Relaxed structures from a DFT study of interstitial H in amorphous In-Ga oxide (In:Ga = 3:1)

They can include metastable forms and reference structures, such as a clean host or a free molecule. Learned potentials proposed many of the starting structures, and made any amorphous part.

A periodic cell (Ga18HIn54O108, charge +1), relaxed in HSE06:
181
Lattice="13.272 0 0 0 13.272 0 0 0 13.272" pbc="T T T"
O 8.758 7.354 0.071
O 5.865 2.379 0.171
In 2.231 8.665 0.249
O 5.116 12.908 0.212
O 8.539 4.782 0.253
O 1.057 6.866 0.309
O 3.278 2.252 0.425
O 3.693 5.157 0.419
O 8.959 9.887 0.39
O 11.474 2.656 0.473
O 3.335 10.515 0.613
In 12.251 0.505 0.764
O 5.979 7.213 0.866
Ga 12.682 10.627 0.896
In 9.561 11.747 0.991
In 6.854 0.748 1.221
In 12.723 4.133 1.193
Ga 7.469 6.072 1.161
O 11.321 5.758 1.32
In 12.552 7.507 1.327
O 6.077 10.459 1.273
In 9.665 2.62 1.446
In 4.74 3.67 1.473
O 1.497 3.942 1.579
O 0.488 9.3 1.605
Ga 9.185 8.562 1.673
In 4.241 11.942 1.921
In 2.07 1.819 2.025
O 6.479 4.662 2.05
In 2.273 5.928 2.015
O 11.433 11.326 2.041
In 5.117 8.766 2.082
O 3.08 8.016 2.178
O 10.956 8.51 2.265
O 0.311 0.765 2.396
O 10.707 0.995 2.455
O 8.016 1.824 2.596
O 8.577 6.816 2.585
Ga 10.135 5.77 2.732
O 8.489 12.184 2.716
O 9.404 4.119 2.893
O 5.777 13.219 2.884
O 2.944 0.012 3.051
O 3.735 2.762 3.066
O 12.297 3.703 3.149
O 0.513 6.686 3.112
O 8.119 9.282 3.109
In 6.911 11.048 3.348
O 3.713 5.398 3.499
O 4.823 10.59 3.518
In 7.509 3.638 3.56
In 1.453 8.649 3.704
In 12.153 1.775 3.811
O 5.88 7.78 3.761
In 11.304 10.3 3.841
In 9.156 0.386 3.974
O 1.964 10.689 3.965
In 1.088 12.694 4.023
In 4.72 1.239 4.199
Ga 7.695 7.844 4.234
O 10.835 6.07 4.448
In 12.871 5.107 4.502
Ga 3.418 3.925 4.661
O 5.987 3.005 4.766
O 12.581 11.835 4.769
In 4.424 6.846 4.857
O 12.978 9.155 4.927
O 0.503 1.197 4.972
O 1.549 4.339 5.002
O 10.226 9.12 5.127
In 3.603 11.305 5.138
O 10.772 1.027 5.182
O 7.907 6.161 5.236
O 9.918 11.745 5.234
O 2.569 7.703 5.383
O 7.871 0.971 5.492
O 3.323 2.291 5.599
O 9.059 3.62 5.647
O 7.154 11.097 5.592
Ga 9.552 5.357 5.657
O 4.671 13.043 5.715
In 11.518 7.774 5.93
O 12.227 3.559 6.014
O 7.842 8.669 5.957
Ga 8.975 10.262 6.014
Ga 0.27 10.544 6.139
Ga 11.365 12.623 6.088
O 3.882 5.145 6.206
O 1.642 11.888 6.249
In 0.985 2.649 6.302
O 13.045 6.364 6.27
In 7.265 2.829 6.547
In 1.861 5.86 6.52
In 6.672 12.949 6.473
O 5.426 7.437 6.627
O 4.238 10.04 6.565
In 10.468 2.356 6.846
Ga 6.979 6.459 6.867
In 6.184 9.456 6.885
O 10.358 6.115 7.131
O 12.159 11.224 7.232
O 6.517 4.692 7.348
O 11.479 0.578 7.533
In 3.896 1.426 7.456
In 3.006 8.71 7.453
O 1.065 9.514 7.545
O 5.966 1.536 7.59
O 1.037 4.257 7.779
In 12.269 4.947 7.816
O 1.751 1.464 7.881
Ga 4.736 4.716 7.87
O 11.329 8.473 7.948
O 9.307 10.424 7.873
O 8.66 2.302 8.124
In 1.546 12.687 8.137
O 2.062 6.991 8.218
O 7.679 7.136 8.405
O 3.813 3.284 8.467
O 11.036 3.506 8.508
Ga 11.141 10.318 8.504
O 7.045 12.575 8.468
O 3.583 12.806 8.482
In 0.134 8.062 8.745
O 6.063 10.188 8.82
In 9.716 7.209 8.874
O 4.859 5.866 9.31
In 7.182 1.352 9.43
In 1.935 3.311 9.421
O 12.469 6.305 9.441
O 3.815 8.659 9.418
In 11.602 0.288 9.516
In 8.562 11.53 9.549
In 5.205 12.089 9.486
In 9.512 3.598 9.848
O 10.73 11.662 9.775
O 0.343 12.603 9.92
O 12.418 9.571 10.003
O 0.187 2.188 10.11
In 6.793 6.103 10.123
In 3.146 6.813 10.166
Ga 5.361 9.204 10.213
O 8.916 5.796 10.349
O 7.543 3.216 10.429
O 8.508 0.119 10.496
O 5.587 0.554 10.608
O 1.206 7.807 10.634
O 9.776 8.555 10.553
O 2.051 5.077 10.779
O 10.695 1.539 10.851
H 1.443 8.687 11.047
O 2.82 2.365 11.138
O 6.45 8.007 11.067
O 7.58 10.627 11.164
O 4.811 10.773 11.242
In 1.323 0.816 11.273
In 13.214 11.05 11.334
O 10.816 4.304 11.351
In 0.151 6.106 11.383
Ga 11.4 8.728 11.365
In 12.175 2.8 11.68
O 2.889 12.853 11.707
O 1.735 9.998 11.792
In 8.203 8.824 11.948
Ga 9.345 0.636 12.011
O 6.078 5.303 11.987
In 4.361 1.155 12.17
O 11.74 7.139 12.246
O 3.671 7.581 12.175
Ga 3.175 11.126 12.151
In 7.26 3.547 12.426
In 9.963 5.855 12.359
O 0.16 4.37 12.489
In 2.237 3.836 12.627
O 11.911 9.929 12.623
In 6.433 11.425 12.699
O 0.37 1.595 12.878
Ga 4.898 6.425 12.862
O 8.632 2.019 13.011
O 10.627 12.985 12.989
O 0.112 12.052 13.224
O 7.939 12.748 13.264

A periodic cell (Ga18In54O108), relaxed in r2SCAN:
180
Lattice="13.272 0 0 0 13.272 0 0 0 13.272" pbc="T T T"
O 8.655 7.339 0.065
O 5.861 2.37 0.192
O 8.569 4.753 0.29
O 9.245 9.846 0.272
O 5.196 12.896 0.255
O 3.264 2.265 0.443
O 3.677 5.166 0.377
O 11.435 2.727 0.493
O 1.121 6.957 0.506
In 12.17 0.544 0.842
O 5.873 7.237 0.822
O 3.538 10.445 0.757
Ga 12.73 10.678 0.972
In 9.536 11.762 0.994
Ga 7.41 6.124 1.128
In 12.75 4.191 1.212
O 6.366 10.327 1.226
In 6.954 0.773 1.28
O 11.313 5.764 1.263
In 12.558 7.557 1.319
In 9.647 2.813 1.53
In 4.722 3.684 1.494
O 1.52 3.986 1.633
Ga 9.117 8.599 1.638
In 4.936 8.919 1.927
O 6.466 4.705 2.004
O 11.353 11.324 2.014
In 4.185 12.099 1.962
In 2.035 1.874 2.075
In 2.324 5.992 2.086
O 0.052 9.432 2.209
O 10.817 8.188 2.338
O 0.271 0.764 2.434
O 10.667 1.06 2.46
O 8.447 6.901 2.572
O 3.177 7.933 2.62
O 8.368 12.339 2.639
O 8.013 1.985 2.667
Ga 10.16 6.056 2.706
O 5.751 0.064 2.889
O 9.405 4.362 2.955
O 2.897 0.092 3.086
O 3.74 2.774 3.095
O 12.265 3.706 3.134
O 0.488 6.661 3.135
O 8.315 9.398 3.164
In 6.933 11.003 3.313
O 4.841 10.704 3.449
O 3.831 5.376 3.496
In 7.498 3.831 3.623
O 5.915 8.02 3.686
In 1.505 8.68 3.741
In 11.611 10.06 3.685
In 12.143 1.806 3.857
O 2.022 10.749 3.915
In 9.121 0.435 3.997
In 1.055 12.672 4.052
Ga 7.698 7.903 4.187
In 4.782 1.308 4.251
In 12.898 5.129 4.449
O 10.858 6.166 4.451
Ga 3.53 3.952 4.7
In 4.42 7.011 4.694
O 5.92 3.16 4.801
O 12.521 11.772 4.768
O 0.476 1.157 5.018
O 1.597 4.337 4.96
O 13.113 9.093 5.086
In 3.634 11.336 5.127
O 10.75 1.046 5.186
O 7.875 6.124 5.163
O 10.404 9.292 5.158
O 7.719 1.028 5.416
O 9.71 11.953 5.439
O 2.58 7.721 5.482
O 3.321 2.301 5.64
O 9.059 3.616 5.633
Ga 9.56 5.358 5.566
O 7.104 11.052 5.576
O 4.668 13.079 5.766
O 12.231 3.53 5.939
O 7.967 8.661 5.933
In 11.52 7.773 5.972
Ga 9.033 10.297 6.007
Ga 11.322 12.616 6.106
O 3.901 5.163 6.222
O 13.065 6.338 6.235
Ga 0.263 10.548 6.22
O 1.647 11.883 6.231
In 1.069 2.634 6.264
In 1.882 5.853 6.486
O 5.493 7.428 6.529
O 4.265 10.027 6.526
In 6.709 12.909 6.481
In 7.263 2.833 6.554
In 10.471 2.349 6.846
Ga 7.013 6.425 6.84
In 6.23 9.427 6.85
O 10.352 6.108 7.067
O 12.181 11.282 7.285
O 6.548 4.672 7.392
In 2.983 8.742 7.446
O 11.498 0.596 7.541
In 3.915 1.325 7.461
O 5.989 1.511 7.612
In 12.258 4.913 7.677
O 1.099 9.663 7.728
O 1.038 4.207 7.769
Ga 4.74 4.645 7.837
O 1.753 1.391 7.899
O 9.333 10.416 7.909
O 11.387 8.533 7.963
O 8.678 2.285 8.121
O 1.93 7.006 8.194
In 1.56 12.57 8.176
O 7.775 7.052 8.386
O 3.841 3.201 8.467
O 11.101 3.467 8.509
Ga 11.154 10.361 8.542
O 7.062 12.526 8.48
O 3.598 12.726 8.53
In 0.138 8.11 8.849
O 6.022 10.094 8.821
In 9.859 7.114 8.923
O 4.853 5.807 9.27
O 12.186 6.347 9.262
In 7.172 1.343 9.436
In 1.919 3.12 9.368
O 3.744 8.559 9.398
In 11.715 0.414 9.544
In 5.244 12.003 9.516
In 8.636 11.566 9.566
O 10.801 11.75 9.806
In 9.588 3.54 9.874
In 3.033 6.62 10.002
O 0.419 12.549 9.972
O 0.084 1.981 10.148
In 6.827 6.027 10.063
O 12.379 9.589 10.095
Ga 5.29 9.089 10.195
O 7.585 3.202 10.444
O 8.959 5.717 10.401
O 8.5 0.142 10.515
O 5.591 0.504 10.63
O 1.96 4.877 10.646
O 9.829 8.528 10.592
O 1.027 7.489 10.735
O 10.599 1.652 10.856
O 6.461 7.942 11.016
O 2.788 2.252 11.134
In 13.075 5.778 11.083
O 11.094 4.449 11.249
O 7.637 10.639 11.158
O 4.854 10.689 11.281
In 1.333 0.703 11.401
In 0.016 11.005 11.354
Ga 11.434 8.682 11.464
O 1.888 10.135 11.67
In 12.18 2.742 11.762
O 3.727 7.422 11.91
In 8.192 8.804 11.901
Ga 9.319 0.649 12.047
O 6.118 5.258 11.96
O 2.935 12.828 11.954
In 4.399 1.143 12.22
O 11.718 7.044 12.233
Ga 3.308 11.093 12.325
In 7.27 3.522 12.449
In 9.974 5.816 12.409
O 0.213 4.352 12.52
In 1.907 8.268 12.464
In 2.257 3.825 12.591
In 6.468 11.413 12.702
Ga 4.912 6.368 12.798
O 12.394 9.536 12.809
O 10.656 12.979 12.946
O 0.355 1.583 12.959
O 8.639 2.019 13.104
O 0.091 12.051 13.22
O 7.978 12.768 13.218

A periodic cell (Ga18In54O108), relaxed in HSE06:
180
Lattice="13.272 0 0 0 13.272 0 0 0 13.272" pbc="T T T"
O 8.669 7.373 0.069
O 5.851 2.38 0.164
O 8.539 4.801 0.241
O 5.184 12.895 0.232
O 9.217 9.873 0.294
O 3.25 2.266 0.435
O 3.672 5.154 0.385
O 11.451 2.717 0.498
O 1.102 6.966 0.543
In 12.199 0.495 0.835
O 5.871 7.216 0.825
O 3.552 10.484 0.776
Ga 12.725 10.641 0.961
In 9.542 11.77 1.02
Ga 7.418 6.127 1.129
In 6.902 0.777 1.249
In 12.739 4.19 1.204
O 6.342 10.326 1.235
O 11.348 5.797 1.328
In 9.667 2.68 1.51
In 4.715 3.674 1.475
In 12.597 7.553 1.472
O 1.505 3.993 1.617
Ga 9.167 8.586 1.638
In 4.941 8.912 1.94
O 6.468 4.675 1.992
O 11.385 11.343 2.007
In 4.201 12.106 1.975
In 2.039 1.883 2.075
In 2.319 5.999 2.097
O 0.119 9.457 2.218
O 10.88 8.357 2.338
O 0.29 0.767 2.421
O 10.693 1.008 2.462
O 8.021 1.897 2.635
O 8.508 6.848 2.563
O 3.175 7.949 2.621
Ga 10.128 5.888 2.711
O 8.396 12.27 2.692
O 5.718 0.113 2.86
O 9.389 4.223 2.904
O 2.897 0.104 3.081
O 3.728 2.803 3.086
O 12.285 3.694 3.135
O 8.294 9.337 3.148
O 0.507 6.661 3.177
In 6.952 10.953 3.323
O 3.799 5.399 3.517
O 4.866 10.722 3.465
In 7.49 3.727 3.563
O 5.913 7.989 3.681
In 11.62 10.077 3.685
In 12.152 1.79 3.837
In 1.536 8.718 3.764
In 9.135 0.385 4.018
O 2.05 10.777 3.96
In 1.071 12.684 4.066
In 4.748 1.319 4.239
Ga 7.698 7.883 4.198
O 10.836 6.122 4.43
In 12.884 5.117 4.459
Ga 3.484 3.97 4.7
In 4.412 7.016 4.707
O 5.961 3.11 4.782
O 12.537 11.79 4.771
O 0.501 1.186 4.991
O 1.578 4.344 4.982
O 13.123 9.114 5.083
In 3.663 11.347 5.146
O 10.766 1.049 5.176
O 7.891 6.162 5.186
O 10.422 9.303 5.173
O 7.773 1.022 5.442
O 2.584 7.728 5.493
O 9.726 11.949 5.459
O 3.332 2.318 5.634
Ga 9.55 5.378 5.6
O 7.097 11.075 5.586
O 9.068 3.637 5.65
O 4.678 13.095 5.753
O 7.95 8.699 5.926
O 12.239 3.536 5.953
In 11.53 7.791 5.981
Ga 9.042 10.298 6.025
Ga 11.337 12.617 6.11
O 3.88 5.17 6.226
O 13.05 6.34 6.226
Ga 0.266 10.552 6.24
In 1.047 2.645 6.273
O 1.638 11.888 6.272
In 7.278 2.834 6.546
In 1.868 5.868 6.493
O 5.495 7.445 6.518
O 4.254 10.015 6.525
In 6.711 12.929 6.477
In 10.466 2.346 6.837
Ga 6.994 6.428 6.84
In 6.224 9.446 6.848
O 10.359 6.15 7.068
O 12.167 11.271 7.281
O 6.53 4.671 7.353
O 11.509 0.605 7.535
In 3.928 1.361 7.456
In 2.976 8.744 7.462
O 5.994 1.527 7.603
In 12.257 4.917 7.676
O 1.087 9.625 7.725
O 1.031 4.213 7.775
Ga 4.736 4.655 7.831
O 1.764 1.419 7.89
O 9.325 10.414 7.926
O 11.383 8.53 7.979
O 8.675 2.277 8.116
O 1.937 7.005 8.202
In 1.585 12.617 8.183
O 7.763 7.056 8.378
O 3.836 3.218 8.468
O 11.062 3.498 8.477
Ga 11.147 10.362 8.546
O 7.059 12.541 8.476
O 3.616 12.761 8.514
O 5.996 10.125 8.809
In 9.835 7.139 8.914
In 0.134 8.1 8.86
O 4.858 5.819 9.257
O 12.213 6.331 9.256
In 7.174 1.349 9.43
In 1.92 3.137 9.37
O 3.755 8.553 9.402
In 11.723 0.399 9.53
In 5.244 12.035 9.517
In 8.627 11.58 9.566
O 10.785 11.763 9.785
In 9.585 3.526 9.865
In 3.04 6.62 10.004
O 0.434 12.536 9.964
O 0.08 1.977 10.139
In 6.813 6.082 10.069
O 12.383 9.593 10.098
Ga 5.291 9.124 10.193
O 7.609 3.183 10.45
O 8.942 5.735 10.371
O 8.468 0.136 10.532
O 5.569 0.54 10.606
O 9.831 8.532 10.598
O 1.973 4.879 10.655
O 1.016 7.474 10.741
O 10.61 1.619 10.838
O 6.472 7.985 11.012
O 2.77 2.258 11.136
In 13.06 5.768 11.083
O 7.635 10.655 11.166
O 11.051 4.409 11.254
O 4.856 10.715 11.279
In 1.327 0.709 11.382
In 0.054 10.981 11.35
Ga 11.447 8.663 11.461
O 1.906 10.11 11.71
In 12.164 2.722 11.758
O 6.095 5.261 11.927
O 3.702 7.393 11.924
In 8.21 8.834 11.911
O 2.919 12.827 11.929
Ga 9.318 0.649 12.039
In 4.378 1.138 12.203
O 11.68 7.003 12.179
In 9.932 5.833 12.346
Ga 3.315 11.103 12.341
In 7.263 3.538 12.433
O 0.198 4.336 12.503
In 1.882 8.235 12.467
In 2.245 3.828 12.591
In 6.476 11.409 12.722
Ga 4.903 6.353 12.803
O 12.412 9.514 12.79
O 0.322 1.548 12.926
O 10.631 12.998 12.977
O 8.638 2.036 13.069
O 0.074 12.019 13.201
O 7.967 12.77 13.26

A periodic cell (Ga18HIn54O108, charge +1), relaxed in r2SCAN:
181
Lattice="13.272 0 0 0 13.272 0 0 0 13.272" pbc="T T T"
O 8.77 7.316 0.097
O 5.915 2.342 0.189
O 5.199 12.893 0.23
O 8.62 4.721 0.298
In 2.255 8.577 0.259
O 3.315 2.227 0.442
O 3.733 5.133 0.435
O 1.118 6.773 0.425
O 8.831 9.875 0.419
O 11.495 2.715 0.535
O 3.322 10.498 0.64
Ga 12.756 10.637 0.721
In 12.23 0.477 0.78
O 6.007 7.204 0.897
In 9.635 11.701 0.901
In 6.924 0.691 1.23
In 12.774 4.2 1.248
Ga 7.502 6.051 1.165
O 11.312 5.778 1.343
In 12.568 7.512 1.311
O 6.072 10.463 1.298
In 9.651 2.7 1.438
In 4.788 3.64 1.488
O 0.485 9.31 1.499
O 1.534 3.903 1.638
Ga 9.165 8.563 1.693
O 11.528 11.384 1.928
In 4.266 11.912 1.919
In 2.086 1.808 2.046
O 6.525 4.652 2.066
In 2.308 5.896 2.068
In 5.127 8.753 2.114
O 3.096 8.001 2.235
O 10.708 0.953 2.341
O 10.955 8.557 2.26
O 0.335 0.705 2.383
O 8.032 1.842 2.605
O 8.584 6.83 2.614
O 8.484 12.202 2.6
Ga 10.146 5.791 2.768
O 5.825 13.181 2.925
O 9.432 4.137 2.951
O 2.984 0.007 3.072
O 3.755 2.753 3.089
O 12.282 3.707 3.172
O 0.507 6.684 3.158
O 8.148 9.3 3.152
In 6.927 11.058 3.343
O 3.77 5.386 3.535
O 4.83 10.563 3.547
In 7.526 3.645 3.62
In 12.166 1.745 3.743
In 1.5 8.619 3.729
In 11.339 10.279 3.739
O 5.908 7.78 3.8
In 9.137 0.362 3.924
O 1.982 10.672 3.933
In 1.103 12.67 4.025
In 4.71 1.21 4.202
Ga 7.719 7.844 4.259
In 12.879 5.11 4.527
O 10.836 6.106 4.488
Ga 3.47 3.912 4.696
O 12.568 11.813 4.719
O 5.935 3.033 4.79
In 4.463 6.837 4.911
O 13.018 9.144 4.915
O 0.499 1.19 4.952
O 1.573 4.343 5.004
O 10.762 1.02 5.078
O 10.27 9.136 5.103
In 3.603 11.29 5.15
O 9.893 11.757 5.157
O 7.9 6.157 5.267
O 2.599 7.707 5.425
O 7.901 1.009 5.495
O 3.283 2.273 5.628
O 9 3.629 5.595
O 7.167 11.096 5.578
Ga 9.549 5.36 5.67
O 4.655 13.047 5.755
In 11.57 7.795 5.928
O 12.193 3.555 6.02
O 7.883 8.661 5.985
Ga 9.005 10.261 5.981
Ga 11.351 12.594 6.031
Ga 0.276 10.532 6.132
O 1.635 11.897 6.219
In 1.021 2.634 6.282
O 3.898 5.136 6.25
O 13.049 6.345 6.293
In 1.864 5.857 6.547
In 6.688 12.961 6.451
In 7.211 2.873 6.569
O 4.256 10.077 6.623
In 10.389 2.346 6.725
O 5.448 7.454 6.693
Ga 7.019 6.492 6.926
In 6.214 9.48 6.897
O 10.363 5.947 7.207
O 12.162 11.233 7.203
O 11.385 0.57 7.434
O 6.521 4.726 7.425
In 3.865 1.354 7.469
In 3.019 8.716 7.485
O 5.95 1.534 7.582
O 1.08 9.567 7.581
O 1.044 4.227 7.798
In 12.257 4.876 7.826
O 9.331 10.474 7.829
O 1.681 1.423 7.915
Ga 4.727 4.727 7.93
O 11.349 8.476 7.931
O 8.666 2.389 8.107
O 2.043 7.001 8.24
In 1.476 12.6 8.173
O 7.007 12.568 8.448
O 3.85 3.235 8.479
O 7.765 7.125 8.456
Ga 11.147 10.334 8.497
O 3.528 12.752 8.511
O 11.205 3.216 8.563
In 0.143 8.115 8.842
In 9.845 7.106 8.943
O 6.102 10.156 8.858
In 11.946 1.117 9.265
In 7.148 1.373 9.41
In 1.988 3.276 9.437
O 4.824 5.873 9.375
O 12.304 6.314 9.409
O 3.788 8.692 9.47
In 8.55 11.552 9.508
In 5.184 12.047 9.497
O 10.681 11.673 9.78
In 9.572 3.555 9.873
O 0.201 12.778 9.897
O 12.381 9.671 10.023
In 6.814 6.047 10.12
O 0.191 2.267 10.191
In 3.06 6.849 10.225
Ga 5.376 9.156 10.235
O 8.48 0.151 10.443
O 7.551 3.216 10.426
O 8.93 5.698 10.391
O 5.567 0.543 10.584
O 9.852 8.426 10.617
O 1.131 7.755 10.697
O 10.676 1.662 10.844
O 2.068 5.009 10.777
O 6.465 7.959 11.09
O 2.788 2.275 11.158
H 1.577 9.211 11.192
O 7.643 10.607 11.153
O 10.983 4.431 11.283
In 0.105 6.047 11.307
O 4.844 10.729 11.277
In 12.138 11.608 11.256
In 1.306 0.688 11.365
Ga 11.505 8.722 11.381
O 2.94 12.794 11.74
In 12.184 2.843 11.812
Ga 9.356 0.633 11.932
In 8.24 8.781 11.927
O 1.741 9.908 11.894
O 6.145 5.288 12.039
In 4.386 1.122 12.186
O 3.715 7.57 12.206
Ga 3.184 11.059 12.158
O 11.824 7.178 12.347
In 7.298 3.522 12.435
In 10.012 5.863 12.386
O 0.206 4.393 12.546
In 2.272 3.817 12.638
O 11.604 10.04 12.643
In 6.498 11.378 12.707
O 10.729 12.883 12.73
O 0.374 1.601 12.927
Ga 4.94 6.407 12.88
O 8.7 2 12.988
O 0.053 12.103 13.007
O 8.034 12.742 13.196

A periodic cell (Ga18HIn54O108, charge +1), relaxed in HSE06:
181
Lattice="13.272 0 0 0 13.272 0 0 0 13.272" pbc="T T T"
O 8.782 7.34 0.088
O 5.91 2.351 0.18
O 5.179 12.893 0.217
O 8.592 4.76 0.257
In 2.26 8.593 0.271
O 3.304 2.22 0.442
O 3.731 5.117 0.447
O 1.122 6.791 0.435
O 8.847 9.886 0.428
O 11.505 2.713 0.538
O 3.312 10.531 0.639
Ga 12.719 10.618 0.716
In 12.241 0.466 0.768
O 6.005 7.18 0.901
In 9.614 11.717 0.927
In 6.895 0.709 1.222
Ga 7.504 6.045 1.173
In 12.771 4.188 1.254
In 12.579 7.506 1.341
O 6.062 10.45 1.289
In 9.673 2.645 1.439
O 11.352 5.776 1.386
In 4.784 3.631 1.484
O 0.474 9.309 1.483
O 1.53 3.903 1.627
Ga 9.176 8.558 1.687
O 11.508 11.353 1.937
In 4.271 11.917 1.919
In 2.098 1.806 2.057
O 6.525 4.625 2.061
In 2.302 5.902 2.064
In 5.142 8.742 2.113
O 3.103 8.015 2.231
O 10.733 0.933 2.341
O 10.96 8.553 2.264
O 0.351 0.704 2.369
O 8.053 1.805 2.596
O 8.592 6.811 2.606
O 8.504 12.167 2.652
Ga 10.146 5.771 2.77
O 9.429 4.113 2.906
O 5.809 13.204 2.9
O 2.979 0.001 3.075
O 3.758 2.758 3.088
O 8.123 9.272 3.133
O 12.315 3.686 3.186
O 0.527 6.691 3.17
In 6.93 11.042 3.345
O 3.737 5.394 3.545
O 4.843 10.579 3.539
In 7.542 3.606 3.587
In 12.178 1.723 3.733
In 11.355 10.274 3.748
O 5.893 7.764 3.798
In 1.512 8.617 3.752
In 9.144 0.343 3.947
O 1.987 10.671 3.974
In 1.109 12.669 4.033
In 4.716 1.216 4.203
Ga 7.705 7.843 4.263
In 12.869 5.101 4.536
O 10.833 6.087 4.493
Ga 3.436 3.919 4.695
O 12.575 11.821 4.724
O 5.984 2.992 4.769
O 0.524 1.206 4.931
In 4.445 6.837 4.911
O 13.022 9.152 4.915
O 1.557 4.338 5.025
O 10.772 1.024 5.075
O 10.287 9.151 5.118
In 3.622 11.292 5.149
O 9.895 11.766 5.192
O 7.921 6.18 5.283
O 2.592 7.696 5.427
O 7.916 0.988 5.511
O 3.311 2.281 5.623
O 9.012 3.632 5.593
O 7.158 11.108 5.581
Ga 9.553 5.362 5.686
O 4.67 13.042 5.736
In 11.583 7.808 5.931
O 12.198 3.559 6.043
O 7.873 8.692 5.969
Ga 9.006 10.27 5.995
Ga 11.359 12.591 6.043
O 3.881 5.141 6.248
Ga 0.275 10.53 6.151
In 0.999 2.639 6.287
O 13.037 6.342 6.286
O 1.626 11.889 6.256
In 6.688 12.961 6.459
In 7.226 2.858 6.556
In 1.851 5.859 6.556
O 4.245 10.038 6.59
In 10.397 2.348 6.722
O 5.455 7.451 6.665
Ga 7 6.47 6.916
In 6.205 9.476 6.891
O 10.354 5.931 7.234
O 12.137 11.207 7.198
O 11.426 0.587 7.429
O 6.506 4.708 7.386
In 3.876 1.392 7.47
In 3.005 8.719 7.493
O 5.957 1.54 7.583
O 1.059 9.517 7.57
O 1.039 4.231 7.801
In 12.256 4.88 7.843
O 9.319 10.466 7.849
O 1.692 1.447 7.899
Ga 4.726 4.734 7.919
O 11.326 8.447 7.938
O 8.67 2.388 8.098
O 2.062 6.996 8.24
In 1.501 12.648 8.173
O 7.731 7.132 8.438
O 3.841 3.255 8.483
Ga 11.138 10.312 8.5
O 7.017 12.581 8.455
O 3.546 12.788 8.497
O 11.193 3.223 8.563
O 6.069 10.185 8.834
In 9.787 7.13 8.915
In 0.148 8.094 8.857
In 11.969 1.156 9.254
In 7.157 1.37 9.412
In 1.992 3.315 9.447
O 4.834 5.883 9.359
O 12.376 6.287 9.427
O 3.804 8.687 9.461
In 8.555 11.565 9.521
In 5.188 12.078 9.493
O 10.676 11.634 9.798
In 9.558 3.56 9.856
O 0.209 12.798 9.88
O 12.374 9.645 10.015
In 6.796 6.097 10.131
O 0.197 2.3 10.179
In 3.079 6.858 10.227
Ga 5.379 9.192 10.227
O 7.577 3.18 10.441
O 8.906 5.708 10.354
O 8.479 0.152 10.462
O 5.558 0.565 10.578
O 9.839 8.398 10.622
O 1.158 7.765 10.696
O 10.711 1.632 10.841
O 2.092 5.022 10.8
O 6.481 8.003 11.076
O 2.779 2.292 11.162
H 1.601 9.205 11.199
O 7.631 10.623 11.158
In 12.14 11.596 11.247
In 1.302 0.715 11.337
O 10.909 4.391 11.302
In 0.149 6.073 11.339
O 4.838 10.759 11.264
Ga 11.497 8.7 11.372
O 2.918 12.81 11.724
In 12.172 2.856 11.808
Ga 9.376 0.651 11.93
In 8.25 8.812 11.937
O 1.77 9.899 11.896
O 6.122 5.285 12.01
In 4.37 1.12 12.178
O 3.714 7.553 12.219
Ga 3.183 11.082 12.159
In 9.979 5.884 12.338
O 11.817 7.156 12.333
In 7.297 3.529 12.43
O 0.2 4.395 12.542
In 2.265 3.816 12.648
O 11.603 10.027 12.616
In 6.49 11.389 12.714
O 10.704 12.884 12.764
O 0.336 1.581 12.883
Ga 4.931 6.386 12.889
O 8.706 2.009 12.989
O 0.017 12.082 13
O 8.005 12.745 13.239
